Relaxed surfaces of NaLaTi3Bi5 (C2/m)

Miller indices refer to the conventional cell with roughly a = 10.2 Å, b = 5.9 Å, c = 17.3 Å, beta = 95.7°. A slab's termination, or an adsorbate's site, needn't be the most stable one. Unless it was free, the lattice is the bulk crystal's, which may come from another functional.

A (001) slab (10 Bi, 2 La, 2 Na and 6 Ti atoms), relaxed in r2SCAN+rVV10:
20
Lattice="5.9173 0 0 -2.9635 5.1218 0 0 0 30.9261" pbc="T T F"
Na 3.698 1.28 7.902
Bi 0.751 2.98 8.914
Bi -2.236 4.702 8.915
Bi 3.698 1.28 10.987
Ti 0.74 1.28 11.345
Ti -0.743 3.841 11.316
Ti 2.216 3.841 11.345
Bi 0.716 3 13.709
Bi -2.201 4.682 13.709
La 3.699 1.28 14.155
La -0.745 3.842 16.771
Bi 5.155 0.44 17.218
Bi 2.238 2.122 17.217
Ti 0.738 1.281 19.581
Ti 3.697 1.281 19.61
Ti 2.214 3.841 19.581
Bi -0.744 3.842 19.939
Bi 5.19 0.419 22.011
Bi 2.203 2.142 22.012
Na -0.744 3.842 23.024

A (110) slab (20 Bi, 4 La, 4 Na and 12 Ti atoms), relaxed in r2SCAN+rVV10:
40
Lattice="5.9173 0 0 -1.5222 17.4026 0 0 0 24.816" pbc="T T F"
Bi 2.227 1.898 7.971
Bi 2.199 13.071 8.11
Bi 2.189 6.575 8.175
Na 2.203 9.844 8.321
Ti -0.758 13.167 8.508
La 2.208 16.248 8.588
Ti 0.821 4.206 9.077
Ti 3.6 4.234 9.095
Bi 5.181 1.83 9.338
Bi 5.171 6.619 9.613
Bi -0.769 10.767 9.923
Bi -0.741 15.636 9.868
Ti 0.714 13.196 10.786
Ti 3.656 13.228 10.798
La 2.266 1.199 11.313
Ti 5.158 4.057 11.455
Na 2.212 7.534 11.491
Bi 2.203 4.359 11.556
Bi 2.203 10.778 11.558
Bi 2.15 15.551 11.847
Bi 5.208 1.593 12.969
Bi 5.156 6.366 13.258
Na -0.77 9.611 13.325
Bi -0.762 12.785 13.26
Ti 2.2 13.088 13.361
La -0.825 15.945 13.503
Ti 0.728 3.948 14.03
Ti 3.703 3.917 14.018
Bi 2.182 1.508 14.948
Bi 2.21 6.377 14.893
Bi 2.188 10.526 15.203
Bi 2.178 15.314 15.478
Ti 0.62 12.938 15.739
Ti 3.759 12.911 15.721
La 5.15 0.896 16.228
Ti 2.199 3.978 16.307
Na 5.156 7.3 16.495
Bi -0.748 10.569 16.641
Bi 5.16 4.073 16.706
Bi -0.786 15.246 16.845

A (310) slab (40 Bi, 8 La, 8 Na and 24 Ti atoms), relaxed in r2SCAN+rVV10:
80
Lattice="10.2436 0 0 -0.8793 17.4469 0 0 0 28.175" pbc="T T F"
Ti 9.049 4.537 8.33
Bi 9.857 1.971 8.828
Bi 3.198 1.826 9.006
Ti 0.26 13.275 8.984
La 6.621 1.407 9.247
Bi 6.496 4.67 9.418
Bi 3.166 6.436 9.411
Ti 1.414 4.138 9.466
Bi -0.007 6.736 9.498
Na 6.94 7.889 9.577
Bi 9.259 10.878 9.59
Na 2.115 9.602 9.693
Bi 6.116 11.122 9.768
Bi 6.126 15.523 9.768
Bi 2.821 12.772 10.017
Bi -0.465 15.678 10.057
Ti 7.947 13.418 10.168
La 2.931 16.013 10.376
Ti 3.925 4.022 10.772
Ti 9.092 4.159 10.888
Ti 5.399 13.313 11.525
Ti 0.259 13.036 11.555
La 1.311 1.075 11.805
Bi 4.743 1.508 11.977
Bi 8.202 1.602 12.064
Ti 6.454 3.889 12.318
Bi 1.408 4.208 12.315
Bi 4.762 6.341 12.46
Bi 8.172 6.34 12.628
Na 1.317 7.364 12.581
Na 8.154 9.596 12.639
Bi 4.623 10.606 12.653
Bi 1.195 10.604 12.887
Bi 7.955 12.739 12.95
Ti 2.882 13.06 13.015
La 7.95 15.905 12.982
Bi 1.118 15.401 13.112
Bi 4.568 15.451 13.25
Ti 3.947 3.723 13.701
Ti 9.073 3.791 13.756
Ti 5.421 12.882 14.419
Ti 0.304 12.95 14.474
Bi 9.926 1.222 14.925
Bi 3.133 1.272 15.063
La 6.545 0.768 15.193
Ti 1.369 3.612 15.16
Bi 6.539 3.934 15.225
Bi 3.055 6.069 15.288
Bi 9.871 6.067 15.522
Na 6.34 7.077 15.536
Bi 6.322 10.333 15.547
Na 2.934 9.308 15.594
Bi -0.511 10.332 15.715
Bi 2.843 12.465 15.86
Ti 8.04 12.784 15.857
Bi 6.293 15.071 16.111
Bi -0.492 15.165 16.198
La 2.94 15.598 16.37
Ti 9.095 3.36 16.65
Ti 3.991 3.637 16.62
Ti 5.402 12.514 17.287
Ti 0.326 12.651 17.403
La 1.32 0.66 17.799
Ti 6.547 3.255 18.007
Bi 4.716 0.995 18.118
Bi 1.429 3.901 18.158
Bi 8.368 1.15 18.407
Bi 8.378 5.551 18.407
Na 2.135 7.071 18.482
Bi 5.236 5.795 18.585
Na 7.554 8.784 18.598
Bi 4.258 9.937 18.677
Ti 2.837 12.535 18.708
Bi 1.085 10.237 18.764
Bi 7.998 12.003 18.757
La 7.874 15.266 18.928
Ti 3.991 3.398 19.191
Bi 1.052 14.847 19.169
Bi 4.637 14.702 19.347
Ti 5.446 12.136 19.845

A (31-1) slab (40 Bi, 8 La, 8 Na and 24 Ti atoms), relaxed in r2SCAN+rVV10:
80
Lattice="10.2436 0 0 4.2453 17.4398 0 0 0 28.2226" pbc="T T F"
Ti 5.544 12.765 8.268
Bi 11.366 14.888 8.674
Bi 4.795 15.313 8.915
Ti 3.733 3.963 9.044
La 8.272 15.618 9.249
Bi 4.355 10.474 9.296
Bi 8.079 12.369 9.403
Ti 13.228 13.021 9.449
Bi 11.461 10.639 9.475
Na 7.404 9.186 9.578
Bi 8.09 5.978 9.732
Na 11.906 7.441 9.808
Bi 4.535 1.484 9.871
Bi 4.937 6.315 9.86
Bi 8.111 1.442 10.146
Bi 1.2 4.283 10.103
Ti 6.357 3.741 10.224
La 1.245 1.052 10.403
Ti 10.666 13.084 10.801
Ti 5.521 12.965 10.85
Ti 8.887 3.873 11.532
Ti 3.815 3.965 11.632
La 13.146 15.987 11.77
Bi 6.353 15.534 11.986
Bi 9.794 15.514 12.09
Bi 13.216 12.863 12.297
Ti 8.097 13.17 12.3
Bi 9.855 10.692 12.416
Na 3.092 9.698 12.468
Bi 6.394 10.757 12.566
Bi 9.757 6.43 12.807
Na 6.387 7.5 12.768
Bi 2.926 6.467 12.944
Bi 6.389 4.344 13.014
La 6.351 1.178 13.108
Ti 1.22 3.993 13.093
Bi 9.763 1.61 13.166
Bi 2.962 1.656 13.255
Ti 10.674 13.268 13.72
Ti 5.55 13.351 13.756
Ti 8.939 4.089 14.467
Ti 3.815 4.172 14.502
Bi 11.527 15.784 14.968
Ti 13.269 13.447 15.129
Bi 4.726 15.829 15.056
La 8.138 16.261 15.115
Bi 8.1 13.096 15.209
Bi 11.563 10.973 15.279
Bi 4.732 11.01 15.416
Na 8.102 9.939 15.455
Bi 8.095 6.683 15.656
Bi 4.633 6.747 15.806
Na 11.397 7.742 15.754
Ti 6.392 4.27 15.923
Bi 1.273 4.577 15.925
Bi 4.694 1.926 16.132
Bi 8.136 1.906 16.237
La 1.343 1.453 16.452
Ti 10.674 13.475 16.591
Ti 5.602 13.567 16.69
Ti 3.823 4.356 17.422
Ti 8.967 4.474 17.372
La 13.243 16.388 17.82
Ti 8.132 13.699 17.999
Bi 13.289 13.157 18.12
Bi 6.378 15.997 18.077
Na 2.583 9.999 18.414
Bi 9.552 11.125 18.362
Bi 9.954 15.956 18.352
Bi 6.398 11.461 18.49
Na 7.085 8.254 18.645
Bi 3.028 6.801 18.748
Ti 1.26 4.419 18.774
Bi 6.41 5.071 18.819
Bi 10.134 6.966 18.927
La 6.217 1.822 18.974
Ti 10.755 13.476 19.178
Bi 9.694 2.127 19.307
Bi 3.123 2.552 19.548
Ti 8.945 4.675 19.954

A (201) slab (30 Bi, 6 La, 6 Na and 18 Ti atoms), relaxed in r2SCAN+rVV10 with the first 22 atoms held:
60
Lattice="5.9125 0 0 -2.9563 18.6938 0 0 0 29.5899" pbc="T T F"
Bi 0 14.857 12.238
Bi 2.956 0.062 12.586
Na 2.956 8.754 12.836
Bi 0 3.232 13.142
Ti 2.956 2.908 13.266
Ti -1.474 12.979 13.925
Ti 1.474 12.979 13.925
Bi 2.956 15.498 13.876
Bi 2.956 5.759 13.997
Bi 0 10.416 14.04
La 0 0.28 14.31
La 0 16.527 15.28
Bi 0 6.39 15.55
Bi 2.956 11.048 15.593
Bi 2.956 1.308 15.714
Ti 1.474 3.828 15.664
Ti 4.438 3.828 15.664
Ti 2.956 13.899 16.324
Bi 0 13.575 16.448
Na 2.956 8.053 16.754
Bi 2.956 16.744 17.004
Bi 0 1.95 17.352
Na 0 8.696 7.317
Bi 2.956 10.015 7.345
Bi 2.956 16.974 7.89
Bi 2.956 1.56 8.423
Ti 0 1.073 8.585
Bi 0 13.467 8.95
Bi 0 3.832 9.192
Ti -1.489 11.079 9.392
Ti 1.489 11.079 9.392
La 0 17.14 9.402
La 2.956 14.6 10.415
Bi 2.956 4.463 10.737
Bi 0 9.127 10.76
Bi 2.956 18.023 10.908
Ti 1.462 1.893 10.954
Ti 4.45 1.893 10.954
Na 0 6.123 11.749
Ti 0 12.033 11.69
Bi 2.956 11.706 11.753
Bi 2.956 5.101 17.837
Na 0 10.683 17.841
Ti 0 4.773 17.9
Ti -1.462 14.913 18.636
Ti 1.462 14.913 18.636
Bi 0 17.478 18.682
Bi 0 7.68 18.83
Bi 2.956 12.343 18.853
La 2.956 2.207 19.174
Ti 1.489 5.727 20.198
Ti 4.424 5.727 20.198
La 2.956 18.36 20.188
Bi 0 12.975 20.398
Bi 0 3.339 20.64
Ti 0 15.733 21.005
Bi 2.956 15.247 21.167
Bi 0 18.527 21.7
Bi 2.956 6.792 22.245
Na 0 8.11 22.273

A (111) slab (30 Bi, 6 La, 6 Na and 18 Ti atoms), relaxed in r2SCAN+rVV10 with the first 28 atoms held:
60
Lattice="5.9173 0 0 1.4317 18.3869 0 0 0 30.6741" pbc="T T F"
La 2.221 0.826 12.136
Bi 5.19 6.32 12.233
Bi 2.175 12.888 12.661
Ti 5.134 13.241 12.788
Ti 5.179 3.474 13.045
Bi 2.22 3.827 13.171
Bi 5.122 10.396 13.599
La 2.174 15.89 13.697
Bi 5.202 0.68 13.904
Na 2.213 6.808 14.196
Bi 2.193 9.848 15.233
Ti 3.661 12.408 15.202
Ti 6.613 12.381 15.194
Bi 5.157 14.919 15.182
Bi 5.165 5.196 15.441
Bi 2.202 0.125 15.492
Ti 3.698 2.637 15.472
Ti 0.746 2.663 15.48
Na 5.145 8.236 16.478
Bi 2.157 14.364 16.77
La 6.616 17.542 16.977
Bi 2.236 4.648 17.075
Bi 5.139 11.217 17.503
Ti 2.18 11.57 17.629
Ti 2.225 1.803 17.886
Bi 5.183 2.156 18.013
Bi 2.169 8.725 18.441
La 5.138 14.218 18.538
Bi 5.157 14.51 7.821
Ti 2.204 14.616 8.185
Bi 2.177 11.929 8.808
La 5.182 17.551 8.958
Bi 2.232 2.349 9.112
Na 5.14 8.182 9.526
Bi 2.223 16.657 10.118
Bi 5.168 1.923 10.406
Bi 5.141 11.472 10.36
Ti 3.652 14.014 10.381
Ti 6.61 14.045 10.4
Bi 2.166 6.816 10.525
Ti 0.819 4.3 10.756
Ti 3.62 4.332 10.788
Na 2.165 9.869 11.59
Bi 5.106 16.046 11.936
Bi 3.684 17.385 18.738
Na 5.194 5.175 19.084
Ti 3.738 10.712 19.886
Ti 6.539 10.744 19.918
Bi 5.193 8.228 20.149
Ti 0.748 0.999 20.274
Ti 3.707 1.03 20.293
Bi 2.218 3.573 20.314
Bi 2.191 13.121 20.268
Bi 6.568 16.775 20.556
Na 2.219 6.862 21.148
Bi 5.126 12.695 21.562
La 3.609 15.881 21.716
Bi 5.181 3.115 21.866
Ti 5.155 0.428 22.489
Bi 2.202 0.534 22.853

A (010) slab (40 Bi, 8 La, 8 Na and 24 Ti atoms), relaxed in r2SCAN+rVV10:
80
Lattice="10.2519 0 0 -1.7572 17.3805 0 0 0 27.4578" pbc="T T F"
Ti 5.117 4.249 8.282
Ti 3.377 13.132 8.282
Bi 0.861 1.849 9.098
Bi 4.325 1.769 9.078
Bi 7.634 15.532 9.098
Bi 4.169 15.612 9.078
Bi 3.978 6.612 9.194
Bi 4.516 10.769 9.194
La 7.779 1.285 9.314
Bi 7.696 4.547 9.314
Bi 0.779 6.374 9.257
Na 7.198 7.743 9.33
Na 1.297 9.637 9.33
Bi 7.716 11.006 9.257
Bi 0.798 12.834 9.314
La 0.716 16.095 9.314
Ti 2.559 4.093 9.486
Ti 5.935 13.287 9.486
Ti 0.011 4.026 10.792
Ti 8.483 13.355 10.792
Ti 5.114 4.178 10.868
Ti 3.381 13.203 10.868
La 2.587 1.26 12.142
La 5.907 16.121 12.142
Bi 6.03 1.739 12.201
Bi 9.376 1.697 12.236
Bi 9.454 6.56 12.189
Na 2.611 7.589 12.237
Na 5.884 9.792 12.237
Bi -0.959 10.82 12.189
Bi 2.465 15.641 12.201
Bi -0.881 15.684 12.236
Ti 7.728 4.132 12.29
Bi 2.558 4.42 12.3
Bi 5.936 12.961 12.3
Ti 0.767 13.249 12.29
Bi 5.98 6.541 12.376
Bi 2.514 10.839 12.376
Ti 0.013 4.068 13.709
Ti 5.139 4.068 13.749
Ti 3.356 13.313 13.749
Ti 8.482 13.313 13.709
Bi 0.854 6.541 15.082
Bi 7.64 10.839 15.082
Bi 4.25 1.697 15.222
Ti 2.602 4.132 15.168
Bi 7.684 4.42 15.157
Na 7.737 7.589 15.221
Na 0.758 9.792 15.221
Bi 0.811 12.961 15.157
Ti 5.892 13.249 15.168
Bi 4.244 15.684 15.222
La 7.713 1.26 15.316
Bi 0.904 1.739 15.257
Bi 4.328 6.56 15.269
Bi 4.167 10.82 15.269
Bi 7.591 15.641 15.257
La 0.781 16.121 15.316
Ti -0.012 4.178 16.589
Ti 8.507 13.203 16.589
Ti 5.137 4.026 16.666
Ti 3.357 13.355 16.666
Ti 7.685 4.093 17.971
Ti 0.809 13.287 17.971
La 2.653 1.285 18.143
Bi 2.57 4.547 18.144
Na 2.072 7.743 18.127
Na 6.423 9.637 18.127
Bi 5.924 12.834 18.144
La 5.842 16.095 18.143
Bi 5.905 6.374 18.201
Bi 2.59 11.006 18.201
Bi 9.104 6.612 18.264
Bi -0.609 10.769 18.264
Bi 5.987 1.849 18.359
Bi 9.451 1.769 18.38
Bi 2.508 15.532 18.359
Bi -0.957 15.612 18.38
Ti -0.009 4.249 19.176
Ti 8.503 13.132 19.176

A (101) slab (30 Bi, 6 La, 6 Na and 18 Ti atoms), relaxed in r2SCAN+rVV10 with the first 28 atoms held:
60
Lattice="5.9125 0 0 0 21.1258 0 0 0 29.1795" pbc="T T F"
Bi 2.956 5.152 12.037
Bi 0 1.939 12.211
Ti 0 4.864 12.232
Bi 0 7.807 12.301
Bi 0 13.319 12.662
Ti 0 16.262 12.731
Bi 0 19.187 12.752
Bi 2.956 15.974 12.925
Bi 2.956 8.772 13.671
La 2.956 2.539 13.841
Bi 2.956 20.182 14.202
Ti 1.482 6.302 14.36
Ti 4.431 6.302 14.36
Na 0 10.663 14.469
Na 2.956 13.376 14.711
Ti 1.474 17.738 14.819
Ti 4.438 17.738 14.819
Bi 0 3.858 14.977
La 0 0.375 15.338
Bi 0 15.267 15.509
Bi 0 8.065 16.254
Bi 2.956 4.852 16.428
Ti 2.956 7.778 16.449
Bi 2.956 10.721 16.518
Bi 2.956 16.233 16.879
Ti 2.956 19.175 16.948
Bi 2.956 0.975 16.969
Bi 0 18.888 17.142
Bi 0 2.463 7.824
Bi 2.956 20.28 8.032
Ti 2.956 2.035 8.085
Bi 2.956 4.871 8.086
Bi 0 5.825 9.44
Bi 2.956 12.885 9.487
La 0 20.767 9.473
Na 0 11.739 9.731
Bi 0 17.053 9.786
Ti 1.493 3.353 10.209
Ti 4.419 3.353 10.209
Na 2.956 7.734 10.228
Bi 2.956 0.844 10.737
Ti 1.478 14.813 10.777
Ti 4.434 14.813 10.777
La 2.956 18.524 11.017
La 0 5.516 18.162
Bi 0 2.07 18.442
Ti 1.478 9.227 18.403
Ti 4.435 9.227 18.403
Na 0 16.306 18.951
Ti 1.463 20.686 18.971
Ti 4.45 20.686 18.971
Bi 2.956 6.987 19.394
Na 2.956 12.3 19.449
La 2.956 3.272 19.707
Bi 0 11.155 19.692
Bi 2.956 18.215 19.74
Ti 0 0.879 21.094
Bi 0 3.759 21.148
Bi 0 19.169 21.094
Bi 2.956 0.451 21.355

A (11-3) slab (30 Bi, 6 La, 6 Na and 18 Ti atoms), relaxed in r2SCAN+rVV10 with the first 24 atoms held:
60
Lattice="5.9173 0 0 1.4509 22.6267 0 0 0 27.2922" pbc="T T F"
Bi 3.707 2.29 11.604
Bi 2.213 22.266 11.602
Bi 5.193 14.107 11.754
Bi 2.221 16.758 11.756
Ti 2.234 13.817 11.991
Bi 2.211 10.9 12.189
Bi 3.688 6.569 12.465
Bi 5.209 17.873 13.07
Ti 2.227 4.195 13.347
Ti 5.192 4.216 13.329
La 0.752 8.007 13.505
Na 5.165 22.497 13.625
Na 2.232 19.806 13.667
La 5.194 11.669 13.787
Ti 3.719 15.482 13.945
Ti 6.671 15.461 13.963
Bi 0.737 1.803 14.222
Bi 2.258 13.107 14.827
Bi 3.735 8.776 15.103
Ti 3.712 5.859 15.301
Bi 3.725 2.918 15.536
Bi 0.753 5.569 15.538
Bi 2.239 17.387 15.688
Bi 5.184 20.037 15.69
Bi 2.146 11.045 7.812
Bi 5.136 13.355 7.807
Bi 4.963 7.647 8.168
Ti 5.136 10.495 8.207
Bi 0.838 2.988 8.423
Bi 5.199 21.517 8.442
Na 2.236 20.4 8.816
Bi 2.229 14.535 9.099
La 3.898 4.645 9.399
Ti 2.276 0.881 9.617
Ti 5.199 0.914 9.603
La 2.121 8.372 9.691
Na 5.192 16.477 9.704
Ti 3.704 12.134 10.094
Ti 6.63 12.179 10.093
Bi 5.192 9.751 10.946
Bi 0.823 5.463 11.09
Ti 0.753 2.621 11.475
Ti 5.193 17.056 15.817
Bi 5.123 14.214 16.202
Bi 0.754 9.926 16.346
Ti 2.242 7.543 17.199
Ti 5.234 7.497 17.199
Na 0.754 3.199 17.588
La 3.826 11.305 17.601
Ti 3.67 18.796 17.676
Ti 6.665 18.762 17.689
La 2.048 15.031 17.893
Bi 3.717 5.142 18.194
Na 5.161 21.903 18.476
Bi 2.198 20.786 18.85
Bi 5.109 16.688 18.869
Ti 0.81 9.181 19.085
Bi 0.983 12.029 19.124
Bi 0.81 6.321 19.485
Bi 3.8 8.631 19.48
